Relaxed structures: Cmcm TiSi2(010) on Pm-3m SrTiO3(100)

5 cells of TiSi2(010) on 4 of SrTiO3(100), with [10-2] along [010]; the film is strained by −0.9% and −2.1% in the plane and +0.9% along its normal. The learned potential PET-MAD placed the film on the substrate, for up to three pairs of terminations. DFT then relaxed up to 6 Å on each side of the interface, with the rest of the substrate held and the rest of the film rigid, and the same atoms of each slab alone.

The interface (60 O, 40 Si, 20 Sr and 40 Ti atoms), relaxed in r2SCAN+rVV10:
160
Lattice="7.804 0 0 0 7.804 0 0 0 44.8" pbc="T T F"
O 1.948 1.948 6.671
O 5.85 1.948 6.671
O 1.948 5.85 6.671
O 5.85 5.85 6.671
Sr 0.004 0.002 6.879
Sr 3.906 0.002 6.879
Sr 0.004 3.904 6.879
Sr 3.906 3.904 6.879
O 3.901 1.949 8.617
O 7.803 1.949 8.617
Ti 1.952 1.952 8.571
Ti 5.854 1.952 8.571
O 1.95 3.9 8.616
O 5.852 3.9 8.616
Ti 1.952 5.854 8.571
O 3.901 5.851 8.617
Ti 5.854 5.854 8.571
O 7.803 5.851 8.617
O 1.95 7.802 8.616
O 5.852 7.802 8.616
Sr 0.002 0.001 10.625
Sr 3.904 0.001 10.625
O 1.95 1.949 10.582
O 5.852 1.949 10.582
Sr 0.002 3.903 10.625
Sr 3.904 3.903 10.625
O 1.95 5.851 10.582
O 5.852 5.851 10.582
O 1.951 0 12.517
O 5.853 0 12.517
O 0 1.951 12.517
Ti 1.951 1.951 12.517
O 3.902 1.951 12.517
Ti 5.853 1.951 12.517
O 1.951 3.902 12.517
O 5.853 3.902 12.517
O 0 5.853 12.517
Ti 1.951 5.853 12.517
O 3.902 5.853 12.517
Ti 5.853 5.853 12.517
Sr 0 0 14.468
Sr 3.902 0 14.468
O 1.951 1.951 14.468
O 5.853 1.951 14.468
Sr 0 3.902 14.468
Sr 3.902 3.902 14.468
O 1.951 5.853 14.468
O 5.853 5.853 14.468
O 1.951 0 16.419
O 5.853 0 16.419
O 0 1.951 16.419
Ti 1.951 1.951 16.419
O 3.902 1.951 16.419
Ti 5.853 1.951 16.419
O 1.951 3.902 16.419
O 5.853 3.902 16.419
O 0 5.853 16.419
Ti 1.951 5.853 16.419
O 3.902 5.853 16.419
Ti 5.853 5.853 16.419
Sr 0 0 18.37
Sr 3.902 0 18.37
O 1.951 1.951 18.37
O 5.853 1.951 18.37
Sr 0 3.902 18.37
Sr 3.902 3.902 18.37
O 1.951 5.853 18.37
O 5.853 5.853 18.37
O 3.898 1.881 20.31
O 0.006 2.021 20.31
Ti 1.95 1.951 20.308
Ti 5.852 1.951 20.325
O 2.021 3.908 20.333
O 5.784 3.907 20.311
O 0.006 5.784 20.333
Ti 1.951 5.853 20.346
O 3.897 5.923 20.333
Ti 5.853 5.854 20.308
O 1.882 7.799 20.333
O 5.923 7.799 20.311
Sr 0.073 3.91 22.2
Sr 3.894 3.976 22.201
Sr 0.008 7.731 22.201
Sr 3.829 7.796 22.201
O 1.952 1.952 22.271
O 5.854 1.951 22.254
O 5.854 5.853 22.272
O 1.952 5.853 22.362
O 5.332 0.015 24.16
O 7.79 1.431 24.158
Ti 1.952 1.951 24.205
Ti 5.854 1.952 24.205
O 3.918 2.473 24.158
O 6.376 3.888 24.16
Ti 5.854 5.853 24.206
O 2.411 0.064 24.425
O 1.493 3.84 24.425
O 3.966 5.396 24.426
O 7.742 6.312 24.427
Ti 1.951 5.853 24.489
Si 0.136 1.203 25.902
Si 3.768 2.701 25.902
Si 6.605 4.035 25.903
Si 5.104 7.672 25.903
Ti 2.638 0.39 26.633
Ti 1.267 3.514 26.632
Ti 4.293 5.167 26.63
Ti 7.415 6.54 26.629
Si 1.952 5.854 26.92
Ti 5.854 1.952 26.98
Si 1.952 1.952 28.694
Si 5.854 5.854 28.693
Si 6.623 0.363 28.773
Si 4.263 1.178 28.77
Si 7.446 2.726 28.77
Si 5.086 3.541 28.773
Si 2.762 4.277 28.752
Si 0.376 5.044 28.754
Si 3.53 6.663 28.755
Si 1.143 7.431 28.753
Ti 1.952 5.854 30.744
Ti 0.399 1.178 30.783
Ti 3.506 2.726 30.783
Ti 6.632 4.303 30.783
Ti 5.077 7.405 30.783
Si 2.732 0.392 31.359
Si 5.854 1.953 31.359
Si 1.172 3.514 31.359
Si 4.293 5.074 31.359
Si 7.415 6.635 31.359
Si 4.295 1.169 32.956
Si 7.416 2.73 32.956
Si 2.734 4.29 32.956
Si 5.855 5.851 32.956
Si 1.173 7.412 32.956
Ti 6.636 0.388 33.535
Ti 1.954 1.948 33.535
Ti 5.076 3.509 33.535
Ti 0.393 5.07 33.535
Ti 3.515 6.631 33.535
Si 0.393 1.172 35.542
Si 3.515 2.733 35.542
Si 6.636 4.294 35.542
Si 1.954 5.855 35.542
Si 5.075 7.416 35.542
Si 2.734 0.39 35.552
Si 5.855 1.951 35.552
Si 1.173 3.512 35.552
Si 4.295 5.073 35.552
Si 7.416 6.633 35.552
Ti 4.292 1.169 37.515
Ti 7.413 2.73 37.515
Ti 2.731 4.291 37.515
Ti 5.853 5.852 37.515
Ti 1.17 7.413 37.515
Si 6.633 0.388 38.145
Si 1.951 1.949 38.145
Si 5.073 3.51 38.145
Si 0.39 5.071 38.145
Si 3.512 6.631 38.145

The strained slab of Cmcm TiSi2(010) alone (40 Si and 20 Ti atoms), relaxed in r2SCAN+rVV10:
60
Lattice="7.804 0 0 0 7.804 0 0 0 25.6" pbc="T T F"
Si 0.395 1.171 6.93
Si 3.517 2.732 6.93
Si 6.639 4.292 6.93
Si 1.956 5.853 6.93
Si 5.078 7.414 6.93
Ti 2.737 0.39 7.44
Ti 5.858 1.951 7.44
Ti 1.176 3.512 7.44
Ti 4.297 5.073 7.44
Ti 7.419 6.633 7.44
Si 6.638 0.39 9.412
Si 4.297 1.171 9.41
Si 1.956 1.951 9.412
Si 7.419 2.732 9.41
Si 5.077 3.512 9.412
Si 2.737 4.293 9.41
Si 0.395 5.073 9.412
Si 5.858 5.853 9.41
Si 3.517 6.633 9.412
Si 1.176 7.414 9.41
Ti 0.395 1.171 11.414
Ti 3.516 2.732 11.414
Ti 6.638 4.293 11.414
Ti 1.955 5.854 11.414
Ti 5.077 7.414 11.414
Si 2.735 0.391 12.007
Si 5.857 1.952 12.007
Si 1.175 3.513 12.007
Si 4.296 5.074 12.007
Si 7.418 6.635 12.007
Si 4.297 1.168 13.604
Si 7.419 2.729 13.604
Si 2.737 4.29 13.604
Si 5.858 5.851 13.604
Si 1.176 7.411 13.604
Ti 6.639 0.387 14.183
Ti 1.957 1.948 14.183
Ti 5.079 3.509 14.183
Ti 0.396 5.069 14.183
Ti 3.518 6.63 14.183
Si 2.737 0.39 16.2
Si 0.396 1.172 16.19
Si 5.858 1.951 16.2
Si 3.518 2.733 16.19
Si 1.176 3.511 16.2
Si 6.639 4.293 16.19
Si 4.297 5.072 16.2
Si 1.957 5.854 16.19
Si 7.419 6.633 16.2
Si 5.078 7.415 16.19
Ti 4.295 1.169 18.163
Ti 7.416 2.73 18.163
Ti 2.734 4.29 18.163
Ti 5.856 5.851 18.163
Ti 1.173 7.412 18.163
Si 6.636 0.388 18.793
Si 1.954 1.948 18.793
Si 5.076 3.509 18.793
Si 0.393 5.07 18.793
Si 3.515 6.631 18.793

The interface (60 O, 40 Si, 20 Sr and 40 Ti atoms), relaxed in r2SCAN+rVV10:
160
Lattice="7.804 0 0 0 7.804 0 0 0 44.8" pbc="T T F"
O 1.948 1.948 6.823
O 5.85 1.948 6.823
O 1.948 5.85 6.823
O 5.85 5.85 6.823
Sr 0.004 0.002 7.031
Sr 3.906 0.002 7.031
Sr 0.004 3.904 7.031
Sr 3.906 3.904 7.031
Ti 1.952 1.952 8.723
Ti 5.854 1.952 8.723
Ti 1.952 5.854 8.723
Ti 5.854 5.854 8.723
O 3.901 1.949 8.769
O 7.803 1.949 8.769
O 1.95 3.9 8.768
O 5.852 3.9 8.768
O 3.901 5.851 8.769
O 7.803 5.851 8.769
O 1.95 7.802 8.768
O 5.852 7.802 8.768
O 1.95 1.949 10.734
O 5.852 1.949 10.734
O 1.95 5.851 10.734
O 5.852 5.851 10.734
Sr 0.002 0.001 10.777
Sr 3.904 0.001 10.777
Sr 0.002 3.903 10.777
Sr 3.904 3.903 10.777
O 1.951 0 12.669
O 5.853 0 12.669
O 0 1.951 12.669
Ti 1.951 1.951 12.669
O 3.902 1.951 12.669
Ti 5.853 1.951 12.669
O 1.951 3.902 12.669
O 5.853 3.902 12.669
O 0 5.853 12.669
Ti 1.951 5.853 12.669
O 3.902 5.853 12.669
Ti 5.853 5.853 12.669
Sr 0 0 14.62
Sr 3.902 0 14.62
O 1.951 1.951 14.62
O 5.853 1.951 14.62
Sr 0 3.902 14.62
Sr 3.902 3.902 14.62
O 1.951 5.853 14.62
O 5.853 5.853 14.62
O 1.951 0 16.571
O 5.853 0 16.571
O 0 1.951 16.571
Ti 1.951 1.951 16.571
O 3.902 1.951 16.571
Ti 5.853 1.951 16.571
O 1.951 3.902 16.571
O 5.853 3.902 16.571
O 0 5.853 16.571
Ti 1.951 5.853 16.571
O 3.902 5.853 16.571
Ti 5.853 5.853 16.571
Sr 0 0 18.522
Sr 3.902 0 18.522
O 1.951 1.951 18.522
O 5.853 1.951 18.522
Sr 0 3.902 18.522
Sr 3.902 3.902 18.522
O 1.951 5.853 18.522
O 5.853 5.853 18.522
O 1.953 0.001 20.266
O 5.854 0.001 20.513
Ti 1.954 1.91 20.451
Ti 5.857 1.943 20.478
O 0.015 1.953 20.489
O 3.924 1.959 20.483
O 5.854 3.903 20.465
O 7.783 5.846 20.482
Ti 1.947 5.887 20.454
O 3.889 5.855 20.489
Ti 5.851 5.861 20.479
O 1.952 3.903 20.605
Sr 4.008 3.892 22.33
Sr 7.704 3.909 22.328
O 2.032 1.566 22.381
O 1.866 6.231 22.383
Sr 3.97 7.771 22.442
Sr 7.733 0.019 22.456
O 5.929 1.975 22.476
O 5.779 5.836 22.475
O 1.955 3.897 23.72
Ti 2.158 2.06 24.174
Ti 1.752 5.691 24.173
O 0.195 1.967 24.405
O 4.01 2.226 24.398
O 7.695 5.612 24.395
O 3.702 5.879 24.4
O 5.856 0.013 24.529
Ti 6.108 1.971 24.486
Ti 5.601 5.861 24.493
O 5.848 3.914 24.71
O 1.965 0.052 24.879
Ti 4.325 3.118 26.273
Ti 7.382 4.737 26.282
Ti 1.035 1.439 26.405
Ti 2.865 6.429 26.383
Ti 5.851 0.026 26.576
Si 1.951 3.928 26.715
Si 3.532 0.896 27.103
Si 6.574 2.337 27.132
Si 5.129 5.519 27.125
Si 0.374 6.964 27.093
Si 0.444 3.207 28.481
Si 3.458 4.655 28.477
Si 1.951 0.027 28.602
Si 5.061 1.582 28.728
Si 6.647 6.275 28.717
Ti 7.434 0.84 29.253
Ti 2.714 2.38 29.251
Ti 5.851 3.931 29.254
Ti 1.189 5.481 29.251
Ti 4.274 7.019 29.253
Si 5.854 0.028 31.248
Si 3.505 0.806 31.25
Si 1.165 1.595 31.239
Si 4.287 3.153 31.242
Si 1.951 3.93 31.242
Si 7.42 4.708 31.241
Si 2.738 6.265 31.239
Si 0.398 7.054 31.25
Si 6.637 2.378 31.251
Si 5.07 5.482 31.251
Ti 1.951 0.028 33.238
Ti 5.073 1.589 33.238
Ti 0.391 3.15 33.238
Ti 3.512 4.711 33.238
Ti 6.634 6.271 33.238
Si 7.414 0.808 33.867
Si 2.731 2.369 33.867
Si 5.853 3.93 33.867
Si 1.171 5.491 33.867
Si 4.292 7.051 33.867
Si 5.854 0.025 35.502
Si 1.171 1.586 35.502
Si 4.293 3.147 35.502
Si 7.414 4.708 35.502
Si 2.732 6.268 35.502
Ti 3.514 0.805 36.006
Ti 6.635 2.366 36.006
Ti 1.953 3.927 36.006
Ti 5.074 5.487 36.006
Ti 0.392 7.048 36.006
Si 1.951 0.025 38.041
Si 5.072 1.585 38.041
Si 0.39 3.146 38.041
Si 3.511 4.707 38.041
Si 6.633 6.268 38.041
Si 7.41 0.808 38.05
Si 2.728 2.369 38.05
Si 5.849 3.929 38.05
Si 1.167 5.49 38.05
Si 4.289 7.051 38.05

The strained slab of Cmcm TiSi2(010) alone (40 Si and 20 Ti atoms), relaxed in r2SCAN+rVV10:
60
Lattice="7.804 0 0 0 7.804 0 0 0 25.6" pbc="T T F"
Ti 5.863 0.054 7.045
Ti 1.191 1.619 7.045
Ti 4.308 3.176 7.04
Ti 7.428 4.738 7.046
Ti 2.747 6.301 7.04
Si 3.527 0.837 7.192
Si 1.968 3.959 7.173
Si 5.086 5.518 7.166
Si 6.65 2.396 7.251
Si 0.404 7.081 7.255
Si 1.976 0.064 8.972
Si 5.079 1.609 8.971
Si 0.42 3.184 8.969
Si 3.528 4.739 8.952
Si 6.632 6.291 8.968
Ti 7.429 0.836 9.704
Ti 2.749 2.4 9.71
Ti 5.869 3.951 9.706
Ti 1.185 5.525 9.706
Ti 4.305 7.078 9.711
Si 5.868 0.056 11.682
Si 3.527 0.837 11.684
Si 1.186 1.617 11.682
Si 6.649 2.397 11.682
Si 4.308 3.178 11.683
Si 1.967 3.959 11.682
Si 7.429 4.739 11.681
Si 5.087 5.518 11.682
Si 2.746 6.299 11.683
Si 0.405 7.08 11.682
Ti 1.966 0.056 13.692
Ti 5.088 1.617 13.692
Ti 0.405 3.178 13.692
Ti 3.527 4.739 13.692
Ti 6.649 6.3 13.692
Si 7.428 0.836 14.321
Si 2.746 2.397 14.321
Si 5.868 3.958 14.321
Si 1.185 5.519 14.321
Si 4.307 7.08 14.321
Si 5.868 0.053 15.955
Si 1.186 1.614 15.955
Si 4.308 3.175 15.955
Si 7.429 4.736 15.955
Si 2.747 6.296 15.955
Ti 3.528 0.833 16.46
Ti 6.65 2.394 16.46
Ti 1.968 3.955 16.46
Ti 5.089 5.515 16.46
Ti 0.407 7.076 16.46
Si 1.965 0.053 18.494
Si 7.425 0.836 18.504
Si 5.087 1.613 18.494
Si 2.743 2.397 18.504
Si 0.405 3.174 18.494
Si 5.864 3.957 18.504
Si 3.526 4.735 18.494
Si 1.182 5.518 18.504
Si 6.648 6.296 18.494
Si 4.303 7.079 18.504

The interface (60 O, 40 Si, 20 Sr and 40 Ti atoms), relaxed in r2SCAN+rVV10:
160
Lattice="7.804 0 0 0 7.804 0 0 0 46.08" pbc="T T F"
O 1.989 0.034 7.011
O 5.891 0.034 7.011
O 0.046 1.979 7.017
O 3.948 1.979 7.017
O 1.989 3.936 7.011
O 5.891 3.936 7.011
O 0.046 5.881 7.017
O 3.948 5.881 7.017
Ti 1.89 1.905 7.105
Ti 5.792 1.905 7.105
Ti 1.89 5.807 7.105
Ti 5.792 5.807 7.105
Sr 3.867 3.886 8.845
Sr 7.769 3.886 8.845
Sr 3.867 7.788 8.845
Sr 7.769 7.788 8.845
O 1.97 1.957 8.945
O 5.872 1.957 8.945
O 1.97 5.859 8.945
O 5.872 5.859 8.945
O 1.979 0.001 10.896
O 5.881 0.001 10.896
Ti 1.908 1.948 10.913
Ti 5.81 1.948 10.913
O 0.022 1.952 10.896
O 3.924 1.952 10.896
O 1.979 3.902 10.896
O 5.881 3.902 10.896
Ti 1.908 5.85 10.913
Ti 5.81 5.85 10.913
O 0.022 5.854 10.896
O 3.924 5.854 10.896
Sr 0 0 12.835
Sr 3.902 0 12.835
O 1.951 1.951 12.835
O 5.853 1.951 12.835
Sr 0 3.902 12.835
Sr 3.902 3.902 12.835
O 1.951 5.853 12.835
O 5.853 5.853 12.835
O 1.951 0 14.786
O 5.853 0 14.786
O 0 1.951 14.786
Ti 1.951 1.951 14.786
O 3.902 1.951 14.786
Ti 5.853 1.951 14.786
O 1.951 3.902 14.786
O 5.853 3.902 14.786
O 0 5.853 14.786
Ti 1.951 5.853 14.786
O 3.902 5.853 14.786
Ti 5.853 5.853 14.786
Sr 0 0 16.737
Sr 3.902 0 16.737
O 1.951 1.951 16.737
O 5.853 1.951 16.737
Sr 0 3.902 16.737
Sr 3.902 3.902 16.737
O 1.951 5.853 16.737
O 5.853 5.853 16.737
O 1.951 0 18.688
O 5.853 0 18.688
O 0 1.951 18.688
Ti 1.951 1.951 18.688
O 3.902 1.951 18.688
Ti 5.853 1.951 18.688
O 1.951 3.902 18.688
O 5.853 3.902 18.688
O 0 5.853 18.688
Ti 1.951 5.853 18.688
O 3.902 5.853 18.688
Ti 5.853 5.853 18.688
Sr 3.861 0.004 20.598
O 2.001 1.959 20.605
Sr 0.045 3.906 20.601
Sr 3.857 3.898 20.601
O 1.901 5.845 20.605
Sr 0.041 7.8 20.599
O 5.809 1.918 20.689
O 5.897 5.887 20.689
O 1.955 0 22.503
O 7.795 1.941 22.502
O 1.948 3.902 22.533
O 3.913 5.857 22.502
Ti 1.954 1.943 22.628
Ti 5.883 1.959 22.564
O 5.857 3.903 22.645
Ti 5.822 5.846 22.564
Ti 1.947 5.862 22.628
O 3.943 1.943 22.706
O 7.764 5.869 22.706
O 5.851 0.001 22.795
Sr 0.07 0.057 24.412
Sr 0.098 3.947 24.39
Sr 3.804 3.86 24.391
O 2.054 5.881 24.45
Sr 3.831 7.748 24.412
O 1.849 1.923 24.45
O 6.178 2.092 24.808
O 5.53 5.715 24.809
Si 6.399 2.26 26.518
Si 5.309 5.549 26.519
Si 3.531 0.83 27.443
Si 1.952 3.906 27.357
Si 0.374 6.982 27.444
Ti 5.854 0.003 27.806
Ti 1.132 1.561 27.752
Ti 4.297 3.168 27.8
Ti 7.412 4.644 27.801
Ti 2.773 6.251 27.753
Si 1.952 0.004 29.742
Si 7.406 0.786 29.745
Si 5.072 1.577 29.749
Si 2.729 2.356 29.739
Si 0.381 3.113 29.738
Si 5.854 3.906 29.736
Si 3.524 4.699 29.738
Si 1.176 5.456 29.739
Si 6.637 6.235 29.749
Si 4.303 7.025 29.745
Ti 3.511 0.784 31.75
Ti 6.635 2.345 31.773
Ti 1.952 3.906 31.75
Ti 5.074 5.467 31.773
Ti 0.394 7.028 31.75
Si 5.854 0.004 32.34
Si 1.172 1.565 32.34
Si 4.293 3.126 32.34
Si 7.415 4.687 32.34
Si 2.733 6.248 32.34
Si 7.416 0.781 33.938
Si 2.734 2.342 33.938
Si 5.855 3.903 33.938
Si 1.173 5.464 33.938
Si 4.295 7.025 33.938
Ti 1.954 0 34.517
Ti 5.076 1.561 34.517
Ti 0.393 3.122 34.517
Ti 3.515 4.683 34.517
Ti 6.636 6.243 34.517
Si 5.855 0.003 36.533
Si 3.515 0.785 36.523
Si 1.173 1.564 36.533
Si 6.636 2.346 36.523
Si 4.295 3.124 36.533
Si 1.954 3.907 36.523
Si 7.416 4.685 36.533
Si 5.075 5.467 36.523
Si 2.734 6.246 36.533
Si 0.393 7.028 36.523
Ti 7.413 0.782 38.496
Ti 2.731 2.343 38.496
Ti 5.853 3.904 38.496
Ti 1.17 5.464 38.496
Ti 4.292 7.025 38.496
Si 1.951 0.001 39.127
Si 5.073 1.562 39.127
Si 0.39 3.122 39.127
Si 3.512 4.683 39.127
Si 6.634 6.244 39.127
